Relaxed structures: P42/mnm MnF2(110) on P212121 KAs(001)

2 cells of MnF2(110) on 1 of KAs(001), with [001] along [100]; the film is strained by −2.7% and −3.0% in the plane and +3.1% along its normal. The learned potential PET-MAD placed the film on the substrate, for up to three pairs of terminations. DFT then relaxed up to 6 Å on each side of the interface, with the rest of the substrate held and the rest of the film rigid, and the same atoms of each slab alone.

The interface (16 As, 48 F, 16 K and 24 Mn atoms), relaxed in r2SCAN+rVV10:
104
Lattice="6.4013 0 0 0 6.6334 0 0 0 57.6" pbc="T T F"
K 4.195 2.47 7.018
As 1.051 2.151 8.098
K 5.985 5.923 8.494
As 2.663 0.422 8.942
As 5.836 2.9 9.813
K 2.613 4.042 10.327
As 4.288 1.169 10.69
K 1.107 0.986 11.85
K 5.315 4.332 12.697
As 2.109 4.491 13.859
K 3.821 0.719 14.213
As 0.594 6.214 14.797
As 3.795 3.736 15.551
K 0.62 2.598 16.135
As 5.31 5.459 16.488
K 2.114 5.618 17.651
K 4.287 2.302 18.472
As 1.091 2.142 19.635
K 5.781 5.914 19.988
As 2.607 0.419 20.572
As 5.807 2.897 21.326
K 2.58 4.036 21.91
As 4.292 1.174 22.264
K 1.087 1.015 23.427
K 5.347 4.039 24.379
As 2.27 4.326 25.525
K 3.908 0.708 25.651
As 0.595 6.071 26.133
As 3.811 3.7 27.419
K 0.608 2.576 27.891
As 5.489 5.469 27.984
K 2.421 6.36 28.552
F 0.243 0.962 29.838
F 3.109 1.669 29.903
Mn 6.34 4.904 30.692
F 1.326 3.309 30.783
Mn 4.863 1.205 30.868
F 5.032 3.269 30.88
Mn 3.192 4.138 30.896
F 1.814 5.802 30.982
F 4.484 5.81 31.02
Mn 1.638 1.279 31.35
F 6.306 1.093 32.433
F 3.367 1.415 32.443
F 0.002 4.705 32.937
F 3.194 4.279 32.986
Mn 4.824 4.521 34.333
F 1.712 6.546 34.342
F 1.519 2.503 34.358
Mn 1.594 4.529 34.359
Mn 0 1.08 34.495
Mn 3.235 1.337 34.499
F 4.725 6.52 34.51
F 4.915 2.527 34.563
F 0.017 4.526 35.782
F 3.218 4.526 35.782
F 0.017 1.21 36.542
F 3.218 1.21 36.542
Mn 1.617 1.21 37.925
Mn 4.818 1.21 37.925
F 1.617 3.226 37.925
F 4.818 3.226 37.925
Mn 0.017 4.526 37.925
Mn 3.218 4.526 37.925
F 1.617 5.827 37.925
F 4.818 5.827 37.925
F 0.017 1.21 39.308
F 3.218 1.21 39.308
F 0.017 4.526 40.069
F 3.218 4.526 40.069
Mn 0.017 1.21 41.452
Mn 3.218 1.21 41.452
F 1.617 2.51 41.452
F 4.818 2.51 41.452
Mn 1.617 4.526 41.452
Mn 4.818 4.526 41.452
F 1.617 6.543 41.452
F 4.818 6.543 41.452
F 0.017 4.526 42.835
F 3.218 4.526 42.835
F 0.017 1.21 43.595
F 3.218 1.21 43.595
Mn 1.617 1.21 44.978
Mn 4.818 1.21 44.978
F 1.617 3.226 44.978
F 4.818 3.226 44.978
Mn 0.017 4.526 44.978
Mn 3.218 4.526 44.978
F 1.617 5.827 44.978
F 4.818 5.827 44.978
F 0.017 1.21 46.361
F 3.218 1.21 46.361
F 0.017 4.526 47.122
F 3.218 4.526 47.122
Mn 0.017 1.21 48.505
Mn 3.218 1.21 48.505
F 1.617 2.51 48.505
F 4.818 2.51 48.505
Mn 1.617 4.526 48.505
Mn 4.818 4.526 48.505
F 1.617 6.543 48.505
F 4.818 6.543 48.505
F 0.017 4.526 49.887
F 3.218 4.526 49.887

The strained slab of P42/mnm MnF2(110) alone (48 F and 24 Mn atoms), relaxed in r2SCAN+rVV10:
72
Lattice="6.4013 0 0 0 6.6334 0 0 0 33.6" pbc="T T F"
F 0.518 1.257 6.689
F 3.719 1.257 6.689
Mn 2.119 1.257 7.9
Mn 5.319 1.257 7.9
F 2.118 3.326 7.943
F 5.319 3.326 7.944
F 2.118 5.822 7.943
F 5.319 5.822 7.944
Mn 0.518 4.574 8.119
Mn 3.718 4.574 8.119
F 0.519 1.259 9.414
F 3.719 1.255 9.414
F 0.518 4.576 10.145
F 3.719 4.573 10.145
Mn 0.519 1.257 11.493
Mn 3.72 1.257 11.493
F 2.12 2.568 11.538
F 5.32 2.568 11.537
F 2.119 6.579 11.537
F 5.32 6.579 11.537
Mn 2.119 4.574 11.555
Mn 5.319 4.574 11.555
F 0.518 4.574 12.893
F 3.719 4.574 12.893
F 0.518 1.257 13.654
F 3.719 1.257 13.654
Mn 2.119 1.257 15.037
Mn 5.319 1.257 15.037
F 2.119 3.273 15.037
F 5.319 3.273 15.037
Mn 0.518 4.574 15.037
Mn 3.719 4.574 15.037
F 2.119 5.874 15.037
F 5.319 5.874 15.037
F 0.518 1.257 16.42
F 3.719 1.257 16.42
F 0.518 4.574 17.18
F 3.719 4.574 17.18
Mn 0.518 1.257 18.563
Mn 3.719 1.257 18.563
F 2.119 2.558 18.563
F 5.319 2.558 18.563
Mn 2.119 4.574 18.563
Mn 5.319 4.574 18.563
F 2.119 6.59 18.563
F 5.319 6.59 18.563
F 0.518 4.574 19.946
F 3.719 4.574 19.946
F 0.518 1.257 20.707
F 3.719 1.257 20.707
Mn 2.119 1.257 22.09
Mn 5.319 1.257 22.09
F 2.119 3.273 22.09
F 5.319 3.273 22.09
Mn 0.518 4.574 22.09
Mn 3.719 4.574 22.09
F 2.119 5.874 22.09
F 5.319 5.874 22.09
F 0.518 1.257 23.472
F 3.719 1.257 23.472
F 0.518 4.574 24.233
F 3.719 4.574 24.233
Mn 0.518 1.257 25.616
Mn 3.719 1.257 25.616
F 2.119 2.558 25.616
F 5.319 2.558 25.616
Mn 2.119 4.574 25.616
Mn 5.319 4.574 25.616
F 2.119 6.59 25.616
F 5.319 6.59 25.616
F 0.518 4.574 26.999
F 3.719 4.574 26.999
